Relaxed structures from a DFT study of Sc on Ga's site at the coherent twin boundary on (111) in GaAs (F-43m); a rotation twin

They can include metastable forms, forms that only their symmetry keeps from distorting, and reference structures, such as a clean host or a free molecule. Many lattices were held, and may come from another functional. Learned potentials proposed many of the starting structures, and made any amorphous part.

A periodic cell with the fault and a point defect at one site (120 As, 119 Ga and 1 Sc atoms), relaxed in r2SCAN:
240
Lattice="12.0318 -6.9465 0 0 13.8931 0 0 0 32.7749" pbc="T T T"
As 6.014 -3.471 2.435
As 10.008 -3.461 2.409
As 0.001 0.001 2.436
As 4.012 0.001 2.436
As 8.019 0.003 2.435
As 2.006 3.474 2.436
As 6.037 3.486 2.409
As 10.031 3.476 2.435
As 0.001 6.943 2.435
As 4.011 6.943 2.435
As 8.025 6.949 2.435
As 2.006 10.397 2.409
Ga 12.006 -4.614 3.222
Ga 4.04 2.332 3.222
Ga 2.007 12.704 3.222
Ga 8.018 -4.629 3.251
Ga 6.016 -1.156 3.259
Ga 10.024 -1.154 3.251
Ga 8.027 2.318 3.251
Ga 2.006 5.788 3.259
Ga 6.021 5.793 3.251
Ga 10.029 5.791 3.258
Ga 0.001 9.258 3.251
Ga 4.013 9.258 3.251
As 11.928 -4.57 5.664
As 6.013 -1.155 5.715
As 10.007 -1.139 5.707
As 8.048 2.325 5.707
As 12.028 2.289 5.708
As 4.119 2.378 5.665
As 2.006 5.784 5.715
As 6.038 5.807 5.707
As 10.031 5.792 5.714
As 4.017 9.235 5.707
As 7.996 9.272 5.707
As 2.007 12.614 5.665
Ga 8.017 -2.311 6.538
Ga 12.004 -2.285 6.534
Ga 6.058 1.168 6.534
Ga 10.028 1.159 6.542
Ga 8.028 4.635 6.538
Ga 12.022 4.592 6.533
Ga 4.041 4.661 6.534
Ga 2.007 8.098 6.539
Ga 6.017 8.105 6.542
Ga 9.988 8.115 6.533
Ga 4.023 11.538 6.534
Sc 2.007 1.159 6.556
As 10.025 -5.785 9.007
As 8.021 -2.315 9.008
As 12.028 -2.316 9.007
As 6.018 1.162 9.008
As 10.027 1.158 9.011
As 4.015 4.631 9.008
As 8.022 4.631 9.007
As 2.005 8.104 9.008
As 6.016 8.105 9.011
As 0.003 11.575 9.007
As 4.008 11.574 9.007
As 2.005 1.158 9.148
Ga 8.02 -4.63 9.831
Ga 6.015 -1.158 9.825
Ga 10.025 -1.158 9.832
Ga 8.022 2.316 9.831
Ga 2.005 5.788 9.825
Ga 6.017 5.789 9.832
Ga 10.027 5.789 9.825
Ga 0 9.261 9.832
Ga 4.01 9.261 9.832
Ga 12.012 -4.62 9.872
Ga 4.03 2.327 9.872
Ga 2.005 12.712 9.872
As 8.019 -4.629 12.286
As 12.016 -4.622 12.317
As 6.015 -1.157 12.281
As 10.023 -1.157 12.287
As 4.025 2.324 12.317
As 8.023 2.318 12.286
As 2.005 5.787 12.281
As 6.019 5.789 12.286
As 10.028 5.789 12.281
As 0.001 9.259 12.286
As 4.01 9.259 12.287
As 2.005 12.718 12.317
Ga 6.013 -3.473 13.102
Ga 10.013 -3.466 13.121
Ga 4.013 -0.002 13.109
Ga 8.019 0.002 13.102
Ga 12.03 -0.003 13.102
Ga 2.005 3.475 13.109
Ga 6.028 3.48 13.121
Ga 10.029 3.474 13.101
Ga 4.011 6.943 13.102
Ga 8.023 6.948 13.101
Ga 12.029 6.945 13.108
Ga 2.005 10.405 13.121
As 6.014 -3.473 15.558
As 10.019 -3.47 15.572
As 4.012 -0.002 15.563
As 8.019 0 15.558
As 2.005 3.475 15.563
As 6.022 3.476 15.571
As 10.027 3.473 15.558
As -0.001 6.945 15.558
As 4.01 6.945 15.558
As 8.022 6.947 15.558
As 12.03 6.945 15.563
As 2.005 10.412 15.572
Ga 8.014 -2.313 16.383
Ga 12.03 -2.315 16.379
Ga 2.004 1.157 16.376
Ga 6.016 1.158 16.38
Ga 10.025 1.157 16.375
Ga 4.011 4.631 16.38
Ga 8.026 4.633 16.382
Ga 2.004 8.097 16.383
Ga 6.015 8.103 16.375
Ga 10.025 8.104 16.379
Ga -0.001 11.576 16.379
Ga 4.01 11.576 16.38
As 8.018 -2.314 18.836
As 12.03 -2.316 18.834
As 2.005 1.157 18.831
As 6.016 1.157 18.834
As 10.026 1.157 18.83
As 4.01 4.631 18.834
As 8.023 4.632 18.836
As 2.005 8.1 18.836
As 6.015 8.103 18.83
As 10.025 8.104 18.834
As -0.001 11.576 18.833
As 4.01 11.576 18.834
Ga 10.025 -1.158 19.649
Ga -0.001 2.314 19.648
Ga 4.01 2.315 19.648
Ga 8.021 2.315 19.649
Ga 6.016 5.788 19.649
Ga -0.001 9.26 19.649
Ga 4.01 9.26 19.649
Ga 8.019 9.262 19.649
Ga 2.004 12.734 19.648
Ga 6.013 -1.158 19.653
Ga 2.004 5.786 19.653
Ga 10.027 5.789 19.652
As 8.02 -4.631 22.102
As 6.015 -1.158 22.105
As 10.026 -1.158 22.102
As -0.001 2.315 22.101
As 4.011 2.315 22.101
As 8.021 2.315 22.102
As 2.005 5.787 22.105
As 6.016 5.788 22.103
As 10.027 5.788 22.104
As 0 9.261 22.102
As 4.01 9.261 22.102
As 2.005 12.734 22.101
Ga 10.026 -3.474 22.925
Ga 0 0 22.924
Ga 4.008 0 22.924
Ga 8.02 0 22.925
Ga 2.005 3.471 22.924
Ga 6.015 3.473 22.925
Ga 10.026 3.472 22.925
Ga -0.001 6.945 22.925
Ga 4.01 6.945 22.925
Ga 8.021 6.946 22.925
Ga 2.004 10.419 22.925
Ga 6.015 10.419 22.925
As 6.016 -3.474 25.393
As 10.026 -3.473 25.393
As 0.001 0.001 25.391
As 4.01 0 25.391
As 8.021 0 25.392
As 2.006 3.472 25.391
As 6.016 3.473 25.393
As 10.027 3.473 25.392
As 0 6.946 25.393
As 4.011 6.946 25.393
As 8.021 6.947 25.392
As 2.005 10.419 25.393
Ga 8.021 -4.631 26.212
Ga 2.006 -1.158 26.211
Ga 6.015 -1.157 26.208
Ga 10.027 -1.157 26.212
Ga 0.001 2.316 26.211
Ga 4.011 2.316 26.211
Ga 8.022 2.316 26.212
Ga 2.006 5.788 26.208
Ga 6.017 5.789 26.212
Ga 10.028 5.79 26.208
Ga 0 9.262 26.212
Ga 4.011 9.262 26.212
As 8.021 -4.631 28.664
As 2.006 -1.157 28.664
As 6.014 -1.156 28.66
As 10.026 -1.157 28.664
As 0.001 2.316 28.664
As 4.01 2.315 28.664
As 8.022 2.316 28.664
As 2.006 5.786 28.66
As 6.017 5.789 28.665
As 10.029 5.79 28.659
As 0 9.262 28.665
As 4.011 9.261 28.664
Ga 10.028 -5.789 29.479
Ga 4.012 -2.315 29.479
Ga 8.018 -2.313 29.475
Ga 2.006 1.158 29.483
Ga 6.016 1.158 29.479
Ga 10.027 1.158 29.483
Ga 0.001 4.632 29.479
Ga 4.011 4.631 29.479
Ga 8.026 4.633 29.475
Ga 2.006 8.1 29.475
Ga 6.017 8.105 29.482
Ga 0.001 11.578 29.479
As 10.028 -5.788 31.933
As 4.011 -2.315 31.934
As 8.013 -2.31 31.928
As 2.006 1.158 31.938
As 6.016 1.159 31.933
As 10.027 1.158 31.938
As 0.001 4.631 31.933
As 4.012 4.631 31.934
As 8.031 4.637 31.928
As 2.006 8.095 31.928
As 6.017 8.105 31.938
As 0.002 11.578 31.934
Ga 10.018 -3.467 32.735
Ga 6.027 3.48 32.735
Ga 2.007 10.409 32.735
Ga 6.014 -3.472 32.754
Ga 0.001 0.001 32.756
Ga 4.012 0 32.756
Ga 8.02 0.003 32.754
Ga 2.006 3.474 32.756
Ga 10.031 3.475 32.754
Ga 0 6.944 32.754
Ga 4.013 6.944 32.754
Ga 8.024 6.95 32.754

A periodic cell with the fault and a point defect at one site (120 As, 119 Ga and 1 Sc atoms), relaxed in r2SCAN:
240
Lattice="12.0318 -6.9465 0 0 13.8931 0 0 0 32.7749" pbc="T T T"
As 10.023 -3.47 2.43
As 0.002 0.001 2.435
As 4.011 0.003 2.441
As 8.02 0.001 2.435
As 12.028 0.002 2.431
As 2.008 3.472 2.441
As 6.014 3.472 2.441
As 10.031 3.477 2.431
As 4.011 6.945 2.435
As 8.027 6.948 2.431
As 2.007 10.415 2.43
As 6.016 10.415 2.431
Ga 12.027 -4.627 3.245
Ga 6.016 -1.164 3.245
Ga 8.027 2.32 3.245
Ga 2 5.792 3.245
Ga 6.023 5.792 3.245
Ga 2.007 12.729 3.244
Ga 8.022 -4.631 3.25
Ga 10.026 -1.156 3.253
Ga 4.011 2.316 3.276
Ga 10.03 5.791 3.253
Ga 0.001 9.262 3.25
Ga 4.012 9.26 3.253
As 8.022 -4.631 5.704
As 12.019 -4.623 5.695
As 6.017 -1.173 5.696
As 10.025 -1.156 5.708
As 4.011 2.316 5.737
As 8.035 2.323 5.696
As 1.993 5.797 5.696
As 6.03 5.797 5.696
As 10.029 5.79 5.708
As 0 9.262 5.704
As 4.011 9.26 5.708
As 2.006 12.72 5.695
Ga 10.023 -5.788 6.533
Ga 8.024 -2.32 6.533
Ga 12.03 -2.313 6.535
Ga 1.973 1.139 6.505
Ga 6.05 1.139 6.506
Ga 10.032 1.159 6.533
Ga 8.025 4.633 6.535
Ga 4.012 4.67 6.506
Ga 2.003 8.109 6.533
Ga 6.019 8.108 6.533
Ga -0.001 11.574 6.533
Ga 4.012 11.575 6.535
As 4.011 -2.312 9.004
As 8.043 -2.338 9.002
As 1.874 1.082 8.954
As 6.145 1.083 8.956
As 10.056 1.149 9.002
As 0.004 4.629 9.004
As 8.018 4.629 9.004
As 12.01 4.609 9.002
As 4.01 4.781 8.956
As 1.997 8.134 9.002
As 6.024 8.134 9.002
As 9.997 8.096 9.002
Ga 8.021 -4.631 9.835
Ga 11.984 -4.637 9.826
Ga 6.045 -1.196 9.826
Ga 10.031 -1.161 9.827
Sc 4.009 2.315 9.767
Ga 8.068 2.309 9.826
Ga 1.987 5.833 9.826
Ga 6.034 5.832 9.826
Ga 10.022 5.785 9.827
Ga 0 9.262 9.835
Ga 4.011 9.268 9.827
Ga 1.976 12.697 9.826
As 8.02 -4.632 12.288
As 12.03 -4.631 12.284
As 6.016 -1.16 12.284
As 10.027 -1.159 12.282
As 8.022 2.316 12.284
As 2.004 5.789 12.284
As 6.017 5.789 12.284
As 10.026 5.788 12.282
As 0 9.261 12.289
As 4.011 9.263 12.282
As 2.005 12.733 12.284
As 4.009 2.315 12.377
Ga 6.015 -3.474 13.105
Ga 10.026 -3.474 13.104
Ga 4.01 -0.012 13.132
Ga 8.022 -0.001 13.1
Ga 1.994 3.479 13.132
Ga 6.025 3.478 13.131
Ga 10.026 3.473 13.104
Ga -0.001 6.945 13.105
Ga 4.01 6.947 13.1
Ga 8.021 6.945 13.104
Ga 12.03 6.946 13.1
Ga 2.005 10.419 13.104
As 10.024 -3.472 15.56
As 0 0 15.557
As 4.01 -0.015 15.581
As 8.021 -0.001 15.556
As 12.029 0 15.561
As 1.993 3.48 15.581
As 6.028 3.48 15.58
As 10.028 3.475 15.56
As 4.01 6.946 15.557
As 8.024 6.946 15.56
As 2.006 10.416 15.56
As 6.015 10.416 15.561
Ga 10.027 -5.788 16.377
Ga 8.018 -2.316 16.377
Ga 12.021 -2.311 16.391
Ga 2.003 1.156 16.379
Ga 6.017 1.156 16.379
Ga 10.024 1.159 16.377
Ga 4.01 4.632 16.379
Ga 8.03 4.636 16.39
Ga 2.004 8.101 16.377
Ga 6.016 8.101 16.377
Ga 0.002 11.577 16.377
Ga 4.01 11.565 16.391
As 10.026 -5.788 18.833
As 8.02 -2.316 18.833
As 12.027 -2.313 18.843
As 2.004 1.157 18.835
As 6.016 1.157 18.834
As 10.025 1.158 18.833
As 4.01 4.632 18.835
As 8.025 4.633 18.842
As 2.005 8.103 18.833
As 6.016 8.102 18.833
As 0.001 11.577 18.833
As 4.01 11.572 18.843
Ga -0.001 9.261 19.65
Ga 8.02 -4.632 19.65
Ga 12.03 -4.632 19.652
Ga 6.016 -1.159 19.652
Ga 10.022 -1.156 19.655
Ga 4.01 2.315 19.65
Ga 8.021 2.315 19.652
Ga 2.004 5.789 19.653
Ga 6.016 5.788 19.653
Ga 10.03 5.791 19.654
Ga 4.01 9.257 19.655
Ga 2.004 12.734 19.652
As 8.021 -4.631 22.104
As 2.005 -1.159 22.105
As 6.015 -1.159 22.106
As 10.024 -1.157 22.107
As -0.001 2.315 22.105
As 4.01 2.315 22.104
As 8.021 2.315 22.106
As 2.004 5.789 22.106
As 6.016 5.789 22.106
As 10.028 5.79 22.107
As -0.001 9.262 22.104
As 4.01 9.259 22.107
Ga 10.025 -3.474 22.927
Ga 0 0 22.93
Ga 4.01 -0.001 22.927
Ga 8.019 0 22.93
Ga 12.03 0 22.928
Ga 2.005 3.473 22.927
Ga 6.015 3.473 22.928
Ga 10.026 3.473 22.927
Ga 4.01 6.945 22.93
Ga 8.021 6.946 22.927
Ga 2.004 10.419 22.927
Ga 6.015 10.419 22.928
As 6.016 -3.473 25.396
As 10.026 -3.473 25.395
As 0 0 25.397
As 4.01 0 25.395
As 8.021 0 25.397
As 2.006 3.473 25.395
As 6.016 3.473 25.395
As 10.027 3.473 25.395
As 0 6.947 25.396
As 4.011 6.946 25.397
As 8.021 6.946 25.395
As 2.005 10.42 25.395
Ga 8.022 -4.631 26.214
Ga 2.006 -1.158 26.214
Ga 6.016 -1.158 26.214
Ga 10.027 -1.158 26.215
Ga 0.001 2.316 26.214
Ga 4.011 2.316 26.214
Ga 8.021 2.316 26.215
Ga 2.005 5.788 26.215
Ga 6.017 5.788 26.215
Ga 10.027 5.789 26.214
Ga 0 9.262 26.215
Ga 4.011 9.263 26.215
As 8.022 -4.631 28.667
As 2.006 -1.157 28.667
As 6.015 -1.157 28.667
As 10.027 -1.158 28.668
As 0.001 2.316 28.667
As 4.011 2.315 28.668
As 8.021 2.316 28.667
As 2.006 5.788 28.667
As 6.016 5.788 28.667
As 10.026 5.788 28.667
As 0 9.262 28.667
As 4.011 9.262 28.668
Ga 10.028 -5.789 29.482
Ga 4.011 -2.315 29.485
Ga 8.021 -2.315 29.482
Ga 2.006 1.158 29.485
Ga 6.016 1.158 29.485
Ga 10.027 1.158 29.483
Ga 0.001 4.631 29.485
Ga 4.011 4.631 29.485
Ga 8.021 4.631 29.485
Ga 2.006 8.104 29.482
Ga 6.016 8.104 29.483
Ga 0.001 11.578 29.483
As 10.029 -5.788 31.936
As 4.011 -2.314 31.94
As 8.02 -2.315 31.936
As 2.006 1.158 31.94
As 6.016 1.158 31.94
As 10.025 1.159 31.937
As 0.002 4.63 31.94
As 4.011 4.631 31.94
As 8.021 4.63 31.94
As 2.006 8.102 31.936
As 6.017 8.102 31.937
As 0.002 11.579 31.937
Ga 10.025 -3.471 32.752
Ga 0.001 0 32.756
Ga 4.011 0.002 32.76
Ga 8.022 0 32.756
Ga 12.03 0.001 32.752
Ga 2.008 3.473 32.76
Ga 6.015 3.473 32.76
Ga 10.029 3.475 32.752
Ga 4.011 6.947 32.756
Ga 8.025 6.947 32.752
Ga 2.007 10.418 32.752
Ga 6.016 10.418 32.752

A periodic cell with the fault and a point defect at one site (120 As, 119 Ga and 1 Sc atoms), relaxed in r2SCAN:
240
Lattice="12.0318 -6.9465 0 0 13.8931 0 0 0 32.7749" pbc="T T T"
As 10.002 -3.464 2.436
As 4.011 -0.126 2.389
As 0.003 0.002 2.441
As 8.018 0.002 2.44
As 12.012 0.018 2.436
As 1.896 3.537 2.389
As 6.126 3.538 2.388
As 10.052 3.483 2.436
As 4.011 6.944 2.44
As 8.042 6.964 2.436
As 2.001 10.394 2.436
As 6.022 10.394 2.436
Ga 8.022 -4.631 3.262
Ga 11.992 -4.623 3.257
Ga 6.03 -1.196 3.255
Ga 10.022 -1.154 3.262
Sc 4.011 2.316 3.258
Ga 8.062 2.324 3.255
Ga 1.979 5.821 3.255
Ga 6.043 5.821 3.255
Ga 10.033 5.793 3.262
Ga 0 9.263 3.262
Ga 4.011 9.256 3.262
Ga 1.992 12.698 3.256
As 8.023 -4.631 5.717
As 2.007 -1.158 5.716
As 6.017 -1.158 5.715
As 10.027 -1.157 5.717
As 0.002 2.316 5.716
As 8.023 2.315 5.715
As 2.007 5.788 5.715
As 6.018 5.788 5.715
As 10.028 5.789 5.717
As 0.002 9.262 5.717
As 4.012 9.261 5.717
As 4.012 2.316 5.849
Ga 10.029 -5.787 6.541
Ga 4.013 -2.316 6.541
Ga 8.021 -2.315 6.54
Ga 10.028 1.16 6.541
Ga 0.001 4.631 6.542
Ga 8.023 4.631 6.541
Ga 2.006 8.103 6.541
Ga 6.019 8.103 6.541
Ga 0.004 11.578 6.541
Ga 1.991 1.148 6.582
Ga 6.035 1.148 6.581
Ga 4.013 4.651 6.582
As 4.013 -2.316 9.012
As 8.025 -2.318 9.01
As 1.995 1.149 9.041
As 6.03 1.149 9.04
As 10.031 1.156 9.011
As 0.003 4.629 9.012
As 4.013 4.644 9.041
As 8.022 4.629 9.012
As 2.007 8.105 9.01
As 6.019 8.105 9.011
As 10.027 8.102 9.011
As 0 11.575 9.011
Ga 8.023 -4.632 9.831
Ga 12.024 -4.63 9.842
Ga 6.02 -1.169 9.842
Ga 10.029 -1.16 9.831
Ga 4.013 2.314 9.83
Ga 8.032 2.316 9.842
Ga 2 5.794 9.842
Ga 6.024 5.795 9.842
Ga 10.027 5.787 9.831
Ga 0.002 9.261 9.831
Ga 4.012 9.262 9.831
Ga 2.004 12.724 9.842
As 8.024 -4.633 12.285
As 6.019 -1.163 12.292
As 10.029 -1.159 12.285
As -0.001 2.315 12.293
As 4.013 2.314 12.285
As 8.027 2.316 12.292
As 2.005 5.789 12.292
As 6.022 5.789 12.292
As 10.03 5.787 12.285
As 0.003 9.26 12.285
As 4.014 9.26 12.285
As 2.008 12.73 12.293
Ga 10.026 -3.473 13.105
Ga 0.002 -0.002 13.104
Ga 4.013 -0.002 13.103
Ga 8.024 -0.002 13.103
Ga 2.008 3.471 13.103
Ga 6.018 3.471 13.104
Ga 10.032 3.473 13.105
Ga 0 6.946 13.106
Ga 4.013 6.945 13.103
Ga 8.027 6.947 13.105
Ga 2.008 10.414 13.106
Ga 6.018 10.415 13.106
As 10.027 -3.474 15.559
As 0.002 -0.002 15.559
As 4.012 -0.002 15.558
As 8.023 -0.002 15.558
As 2.007 3.472 15.558
As 6.018 3.472 15.558
As 10.03 3.472 15.559
As 0.001 6.946 15.56
As 4.012 6.945 15.558
As 8.024 6.946 15.559
As 2.007 10.417 15.56
As 6.018 10.417 15.56
Ga 10.029 -5.79 16.377
Ga 8.022 -2.317 16.377
Ga 2.007 1.156 16.375
Ga 6.017 1.156 16.375
Ga 10.027 1.156 16.377
Ga 0.001 4.629 16.374
Ga 4.012 4.629 16.375
Ga 8.023 4.629 16.374
Ga 2.007 8.102 16.377
Ga 6.017 8.102 16.376
Ga 0.002 11.576 16.377
Ga 4.012 11.575 16.375
As 10.027 -5.789 18.831
As 4.011 -2.317 18.829
As 8.021 -2.316 18.831
As 2.005 1.157 18.829
As 6.016 1.157 18.829
As 10.026 1.157 18.831
As 0 4.63 18.829
As 4.01 4.631 18.829
As 8.022 4.631 18.829
As 2.006 8.103 18.831
As 6.016 8.103 18.831
As 0.001 11.577 18.831
Ga 8.021 -4.632 19.647
Ga 2.006 -1.158 19.646
Ga 6.015 -1.159 19.646
Ga 10.027 -1.159 19.647
Ga 0 2.315 19.646
Ga 4.011 2.315 19.645
Ga 8.02 2.315 19.646
Ga 2.004 5.787 19.646
Ga 6.016 5.787 19.646
Ga 10.027 5.788 19.647
Ga 0 9.261 19.647
Ga 4.011 9.261 19.647
As 8.019 -4.63 22.1
As 12.03 -4.629 22.098
As 2.005 -1.158 22.099
As 6.013 -1.158 22.099
As 10.025 -1.157 22.1
As 4.009 2.316 22.098
As 8.02 2.317 22.099
As 12.03 2.316 22.1
As 2.002 5.789 22.098
As 6.015 5.789 22.098
As 10.025 5.789 22.099
As 4.009 9.263 22.1
Ga 6.014 -3.473 22.923
Ga 10.024 -3.473 22.922
Ga -0.001 0.001 22.918
Ga 4.009 0.001 22.922
Ga 8.018 0.001 22.919
Ga 12.03 0.001 22.923
Ga 2.004 3.473 22.922
Ga 6.013 3.474 22.922
Ga 10.025 3.473 22.922
Ga 4.009 6.945 22.918
Ga 8.019 6.947 22.922
Ga 2.003 10.42 22.922
As 6.013 -3.472 25.391
As 10.023 -3.471 25.39
As 0 0.003 25.385
As 4.008 0.002 25.389
As 8.016 0.003 25.385
As 12.029 0.002 25.391
As 2.003 3.475 25.389
As 6.013 3.475 25.389
As 10.025 3.475 25.39
As 4.008 6.945 25.384
As 8.019 6.949 25.39
As 2.003 10.421 25.39
Ga 8.019 -4.629 26.21
Ga 12.03 -4.629 26.207
Ga 2.003 -1.156 26.207
Ga 6.014 -1.156 26.207
Ga 10.02 -1.154 26.204
Ga 4.009 2.317 26.21
Ga 8.019 2.317 26.207
Ga 12.03 2.317 26.21
Ga 2.003 5.791 26.207
Ga 6.014 5.791 26.207
Ga 10.029 5.793 26.203
Ga 4.008 9.259 26.203
As 8.019 -4.629 28.664
As 12.03 -4.629 28.659
As 2.004 -1.156 28.66
As 6.013 -1.156 28.66
As 10.015 -1.151 28.655
As 4.008 2.317 28.663
As 8.019 2.318 28.659
As 12.03 2.317 28.664
As 2.003 5.79 28.659
As 6.014 5.79 28.659
As 10.033 5.796 28.654
As 4.008 9.253 28.654
Ga 10.027 -5.785 29.48
Ga 8.016 -2.313 29.48
Ga 12.02 -2.308 29.461
Ga 2.003 1.159 29.48
Ga 6.015 1.16 29.48
Ga 10.023 1.162 29.48
Ga 4.009 4.633 29.48
Ga 8.029 4.639 29.46
Ga 2.002 8.103 29.48
Ga 6.015 8.104 29.48
Ga 0.001 11.58 29.48
Ga 4.009 11.567 29.46
As 10.029 -5.785 31.936
As 8.017 -2.313 31.936
As 12.01 -2.303 31.909
As 2.005 1.159 31.936
As 6.015 1.159 31.935
As 10.023 1.161 31.936
As 4.01 4.632 31.935
As 8.041 4.644 31.909
As 2.004 8.102 31.936
As 6.015 8.102 31.936
As 0.003 11.581 31.936
As 4.009 11.555 31.909
Ga 4.01 -0.031 32.721
Ga 1.977 3.49 32.721
Ga 6.043 3.491 32.72
Ga 10.022 -3.47 32.753
Ga 0 0.002 32.758
Ga 8.019 0.002 32.758
Ga 12.028 0.004 32.753
Ga 10.03 3.476 32.753
Ga 4.01 6.946 32.758
Ga 8.024 6.951 32.753
Ga 2.004 10.417 32.753
Ga 6.016 10.417 32.753
